Relaxed structures: I41/amd Sn(100) on P-421c Pd4S(110)

7 cells of Sn(100) on 3 of Pd4S(110), with [010] along [001]; the film is strained by −2.3% and −4.1% in the plane and +2.3% along its normal. The learned potential PET-MAD placed the film on the substrate, for up to three pairs of terminations. DFT then relaxed up to 6 Å on each side of the interface, with the rest of the substrate held and the rest of the film rigid, and the same atoms of each slab alone.

The interface (Pd96S24Sn56), relaxed in r2SCAN+rVV10:
176
Lattice="5.5993 0 0 0 21.7886 0 0 0 38.4" pbc="T T F"
Pd 1.875 1.464 7.115
Pd 4.67 2.163 7.114
Pd 1.875 8.727 7.115
Pd 4.67 9.425 7.114
Pd 1.875 15.99 7.115
Pd 4.67 16.688 7.114
S 0.028 0.013 7.434
S 2.823 3.621 7.438
S 0.028 7.275 7.434
S 2.823 10.884 7.438
S 0.028 14.538 7.434
S 2.823 18.147 7.438
Pd 4.616 5.175 7.726
Pd 1.818 5.726 7.731
Pd 4.616 12.438 7.726
Pd 1.818 12.988 7.731
Pd 4.616 19.701 7.726
Pd 1.818 20.251 7.731
Pd 3.698 0.371 8.938
Pd 0.9 3.263 8.931
Pd 3.698 7.634 8.938
Pd 0.9 10.526 8.931
Pd 3.698 14.897 8.938
Pd 0.9 17.789 8.931
Pd 0.899 0.399 9.562
Pd 3.705 3.235 9.56
Pd 0.899 7.662 9.562
Pd 3.705 10.498 9.56
Pd 0.899 14.925 9.562
Pd 3.705 17.761 9.56
Pd 1.94 5.16 10.608
Pd 4.741 5.733 10.608
Pd 1.94 12.422 10.608
Pd 4.741 12.995 10.608
Pd 1.94 19.685 10.608
Pd 4.741 20.258 10.608
S 5.597 3.621 11.05
S 5.597 10.884 11.05
S 5.597 18.147 11.05
S 2.792 0.013 11.054
S 2.792 7.275 11.054
S 2.792 14.538 11.054
Pd 4.706 1.502 11.483
Pd 1.909 2.132 11.484
Pd 4.706 8.764 11.483
Pd 1.909 9.395 11.484
Pd 4.706 16.027 11.483
Pd 1.909 16.658 11.484
Pd 3.682 4.069 12.554
Pd 0.882 6.825 12.554
Pd 3.682 11.332 12.554
Pd 0.882 14.088 12.554
Pd 3.682 18.595 12.554
Pd 0.882 21.351 12.554
Pd 0.882 4.069 13.169
Pd 3.682 6.825 13.169
Pd 0.882 11.332 13.169
Pd 3.682 14.088 13.169
Pd 0.882 18.595 13.169
Pd 3.682 21.351 13.169
Pd 1.918 1.508 14.24
Pd 4.717 2.123 14.24
Pd 1.918 8.771 14.24
Pd 4.717 9.386 14.24
Pd 1.918 16.034 14.24
Pd 4.717 16.649 14.24
S 0 0 14.677
S 2.8 3.631 14.677
S 0 7.263 14.677
S 2.8 10.894 14.677
S 0 14.526 14.677
S 2.8 18.157 14.677
Pd 4.717 5.14 15.115
Pd 1.918 5.754 15.115
Pd 4.717 12.403 15.115
Pd 1.918 13.017 15.115
Pd 4.717 19.666 15.115
Pd 1.918 20.28 15.115
Pd 0.896 3.204 16.14
Pd 3.699 7.686 16.122
Pd 3.698 0.408 16.16
Pd 0.899 10.49 16.165
Pd 3.701 14.934 16.168
Pd 0.905 17.739 16.162
Pd 0.883 0.41 16.81
Pd 3.7 3.188 16.788
Pd 0.887 7.697 16.788
Pd 3.69 10.468 16.81
Pd 0.898 14.951 16.824
Pd 3.685 17.745 16.823
Pd 1.925 5.126 17.924
Pd 4.733 5.766 17.953
Pd 4.708 13.001 18.014
Pd 1.921 19.667 18.027
Pd 1.912 12.373 18.07
Pd 4.725 20.313 18.058
S 5.556 3.614 18.236
S 2.794 7.252 18.179
S 5.592 18.168 18.238
S 2.804 0.01 18.26
S 5.57 10.863 18.279
S 2.743 14.539 18.282
Pd 1.851 2.192 18.652
Pd 4.648 8.693 18.712
Pd 1.834 9.415 18.7
Pd 4.604 15.939 18.689
Pd 4.628 1.487 18.762
Pd 1.799 16.726 18.798
Pd 3.693 3.965 19.95
Pd 0.899 6.935 19.951
Pd 3.73 10.996 20.032
Pd 0.922 14.274 20.023
Pd 3.741 18.411 20.01
Pd 0.935 21.661 20.017
Pd 0.907 4.17 20.421
Pd 3.66 6.737 20.419
Pd 3.703 13.855 20.539
Pd 0.882 11.353 20.577
Pd 0.943 18.836 20.558
Pd 3.747 21.316 20.582
Sn 5.204 16.368 21.232
Sn 2.348 2.035 21.3
Sn 2.299 8.888 21.308
Sn 2.285 5.456 22.227
Sn 5.188 0.942 22.27
Sn 5.315 7.154 22.349
Sn 5.481 13.18 22.317
Sn 2.45 17.713 22.341
Sn 4.77 19.545 22.337
Sn 4.877 3.832 22.4
Sn 5.062 10.03 22.369
Sn 2.711 11.913 22.35
Sn 2.27 14.929 22.427
Sn 1.927 20.787 22.383
Sn 5.144 16.274 24.718
Sn 2.32 2.433 24.808
Sn 2.352 8.661 24.765
Sn 2.319 5.557 25.215
Sn 5.102 0.662 25.258
Sn 5.133 3.77 25.31
Sn 5.124 6.959 25.264
Sn 5.165 10.087 25.31
Sn 2.356 11.719 25.267
Sn 5.162 13.224 25.253
Sn 2.363 14.896 25.333
Sn 2.296 17.991 25.284
Sn 5.092 19.306 25.273
Sn 2.303 21.175 25.286
Sn 5.13 0.93 28.271
Sn 2.327 2.21 28.271
Sn 5.13 4.043 28.271
Sn 2.327 5.322 28.271
Sn 5.13 7.155 28.271
Sn 2.327 8.435 28.271
Sn 5.13 10.268 28.271
Sn 2.327 11.548 28.271
Sn 5.13 13.38 28.271
Sn 2.327 14.66 28.271
Sn 5.13 16.493 28.271
Sn 2.327 17.773 28.271
Sn 5.13 19.606 28.271
Sn 2.327 20.886 28.271
Sn 5.126 0.633 31.259
Sn 2.327 2.512 31.257
Sn 5.126 3.746 31.259
Sn 2.327 5.625 31.257
Sn 5.126 6.858 31.259
Sn 2.327 8.738 31.257
Sn 5.126 9.971 31.259
Sn 2.327 11.85 31.257
Sn 5.126 13.084 31.259
Sn 2.327 14.963 31.257
Sn 5.126 16.196 31.259
Sn 2.327 18.076 31.257
Sn 5.126 19.309 31.259
Sn 2.327 21.188 31.257

The strained slab of I41/amd Sn(100) alone (Sn56), relaxed in r2SCAN+rVV10:
56
Lattice="5.5993 0 0 0 21.7886 0 0 0 22.4" pbc="T T F"
Sn 5.119 0.752 6.746
Sn 2.32 2.422 6.742
Sn 5.12 3.865 6.74
Sn 2.32 5.535 6.744
Sn 5.12 6.977 6.747
Sn 2.32 8.647 6.739
Sn 5.12 10.09 6.744
Sn 2.32 11.76 6.743
Sn 5.12 13.203 6.745
Sn 2.32 14.873 6.74
Sn 5.12 16.315 6.743
Sn 2.32 17.985 6.744
Sn 5.119 19.428 6.745
Sn 2.32 21.098 6.742
Sn 5.12 0.873 9.676
Sn 2.321 2.301 9.673
Sn 5.12 3.986 9.672
Sn 2.321 5.414 9.675
Sn 5.12 7.099 9.678
Sn 2.321 8.527 9.671
Sn 5.121 10.211 9.675
Sn 2.321 11.639 9.674
Sn 5.12 13.324 9.676
Sn 2.321 14.752 9.672
Sn 5.12 16.437 9.674
Sn 2.321 17.865 9.675
Sn 5.12 19.549 9.675
Sn 2.321 20.977 9.673
Sn 5.123 0.946 12.696
Sn 2.32 2.226 12.695
Sn 5.123 4.059 12.696
Sn 2.32 5.339 12.695
Sn 5.123 7.172 12.696
Sn 2.32 8.451 12.695
Sn 5.123 10.284 12.696
Sn 2.32 11.564 12.695
Sn 5.123 13.397 12.696
Sn 2.32 14.677 12.695
Sn 5.123 16.51 12.696
Sn 2.32 17.789 12.695
Sn 5.123 19.622 12.696
Sn 2.32 20.902 12.695
Sn 5.119 0.649 15.683
Sn 2.319 2.529 15.681
Sn 5.119 3.762 15.683
Sn 2.319 5.641 15.681
Sn 5.119 6.875 15.683
Sn 2.319 8.754 15.681
Sn 5.119 9.987 15.683
Sn 2.319 11.867 15.681
Sn 5.119 13.1 15.683
Sn 2.319 14.979 15.681
Sn 5.119 16.213 15.683
Sn 2.319 18.092 15.681
Sn 5.119 19.325 15.683
Sn 2.319 21.205 15.681

The interface (Pd96S24Sn56), relaxed in r2SCAN+rVV10:
176
Lattice="5.5993 0 0 0 21.7886 0 0 0 38.4" pbc="T T F"
Pd 3.903 0.835 6.974
Pd 1.112 2.796 6.965
Pd 3.903 8.098 6.974
Pd 1.112 10.058 6.965
Pd 3.903 15.361 6.974
Pd 1.112 17.321 6.965
Pd 1.028 0.218 7.339
Pd 3.834 3.418 7.326
Pd 1.028 7.481 7.339
Pd 3.834 10.681 7.326
Pd 1.028 14.743 7.339
Pd 3.834 17.944 7.326
Pd 1.924 5.016 8.312
Pd 4.72 5.873 8.315
Pd 1.924 12.279 8.312
Pd 4.72 13.136 8.315
Pd 1.924 19.542 8.312
Pd 4.72 20.398 8.315
S 5.597 3.783 8.688
S 2.792 7.109 8.697
S 5.597 11.046 8.688
S 2.792 14.372 8.697
S 5.597 18.308 8.688
S 2.792 21.634 8.697
Pd 5.264 1.641 9.327
Pd 2.468 1.995 9.325
Pd 5.264 8.904 9.327
Pd 2.468 9.258 9.325
Pd 5.264 16.167 9.327
Pd 2.468 16.521 9.325
Pd 3.774 4.197 10.338
Pd 0.98 6.699 10.333
Pd 3.774 11.46 10.338
Pd 0.98 13.962 10.333
Pd 3.774 18.723 10.338
Pd 0.98 21.225 10.333
Pd 0.968 3.928 10.839
Pd 3.774 6.967 10.842
Pd 0.968 11.191 10.839
Pd 3.774 14.23 10.842
Pd 0.968 18.453 10.839
Pd 3.774 21.493 10.842
Pd 1.918 1.508 11.975
Pd 4.717 2.123 11.975
Pd 1.918 8.771 11.975
Pd 4.717 9.386 11.975
Pd 1.918 16.034 11.975
Pd 4.717 16.649 11.975
S 0 0 12.412
S 2.8 3.631 12.412
S 0 7.263 12.412
S 2.8 10.894 12.412
S 0 14.526 12.412
S 2.8 18.157 12.412
Pd 4.717 5.14 12.849
Pd 1.918 5.754 12.849
Pd 4.717 12.403 12.849
Pd 1.918 13.017 12.849
Pd 4.717 19.666 12.849
Pd 1.918 20.28 12.849
Pd 3.682 0.437 13.921
Pd 0.882 3.194 13.921
Pd 3.682 7.7 13.921
Pd 0.882 10.457 13.921
Pd 3.682 14.963 13.921
Pd 0.882 17.72 13.921
Pd 0.882 0.437 14.535
Pd 3.682 3.194 14.535
Pd 0.882 7.7 14.535
Pd 3.682 10.457 14.535
Pd 0.882 14.963 14.535
Pd 3.682 17.72 14.535
Pd 1.921 5.125 15.591
Pd 4.713 5.747 15.586
Pd 1.908 12.414 15.559
Pd 4.723 13.044 15.595
Pd 1.912 19.635 15.636
Pd 4.694 20.27 15.607
S 5.572 3.606 16.029
S 2.79 7.255 16.032
S 5.567 10.865 15.98
S 2.824 14.549 16.014
S 2.79 21.784 16.002
S 5.595 18.136 16.058
Pd 4.657 1.487 16.533
Pd 1.871 2.111 16.509
Pd 4.657 8.739 16.521
Pd 1.848 9.366 16.522
Pd 4.642 16.016 16.529
Pd 1.858 16.692 16.534
Pd 3.678 11.325 17.408
Pd 0.955 14.14 17.438
Pd 3.725 4.023 17.53
Pd 0.897 6.797 17.496
Pd 0.887 21.35 17.488
Pd 3.768 18.534 17.585
Pd 0.751 11.378 18.146
Pd 0.889 4.095 18.184
Pd 3.608 6.738 18.22
Pd 3.586 21.299 18.206
Pd 3.653 14.066 18.273
Pd 0.848 18.681 18.306
S 5.466 0.037 19.43
Pd 1.69 1.578 19.413
Pd 1.684 8.855 19.409
Pd 4.454 9.308 19.379
S 2.711 11.028 19.382
S 5.583 14.653 19.383
S 5.529 7.194 19.482
Pd 1.817 16.157 19.483
Pd 4.464 2.14 19.607
S 2.73 3.729 19.57
S 2.74 18.333 19.582
Pd 4.625 16.763 20.013
Pd 1.624 13.125 20.139
Pd 4.82 4.995 20.243
Pd 4.606 19.697 20.369
Pd 1.8 20.633 20.376
Pd 4.354 12.38 20.696
Pd 1.586 6.491 21.1
Sn 0.365 10.357 21.346
Sn 3.265 14.827 21.521
Sn 3.172 8.579 21.726
Sn 1.033 1.027 22.139
Sn 0.903 4.125 22.246
Sn 3.797 2.374 22.299
Sn 0.73 16.445 22.252
Sn 3.623 17.894 22.516
Sn 0.822 19.439 22.527
Sn 3.643 21.111 22.458
Sn 3.645 5.606 22.567
Sn 0.409 13.417 22.588
Sn 2.887 11.405 22.746
Sn 0.219 7.832 23.012
Sn 3.551 14.929 24.855
Sn 0.837 0.745 25.348
Sn 0.835 3.838 25.286
Sn 3.63 2.431 25.425
Sn 3.528 8.72 25.409
Sn 0.752 10.058 25.363
Sn 0.762 16.292 25.409
Sn 3.604 21.082 25.431
Sn 3.639 5.569 25.489
Sn 3.625 11.872 25.526
Sn 0.801 13.185 25.495
Sn 3.595 17.961 25.523
Sn 0.79 19.418 25.462
Sn 0.872 6.855 25.617
Sn 0.787 0.952 28.465
Sn 3.583 2.232 28.464
Sn 0.787 4.065 28.465
Sn 3.583 5.345 28.464
Sn 0.787 7.177 28.465
Sn 3.583 8.457 28.464
Sn 0.787 10.29 28.465
Sn 3.583 11.57 28.464
Sn 0.787 13.403 28.465
Sn 3.583 14.683 28.464
Sn 0.787 16.515 28.465
Sn 3.583 17.795 28.464
Sn 0.787 19.628 28.465
Sn 3.583 20.908 28.464
Sn 0.783 0.655 31.452
Sn 3.583 2.534 31.45
Sn 0.783 3.768 31.452
Sn 3.583 5.647 31.45
Sn 0.783 6.88 31.452
Sn 3.583 8.76 31.45
Sn 0.783 9.993 31.452
Sn 3.583 11.873 31.45
Sn 0.783 13.106 31.452
Sn 3.583 14.985 31.45
Sn 0.783 16.218 31.452
Sn 3.583 18.098 31.45
Sn 0.783 19.331 31.452
Sn 3.583 21.21 31.45
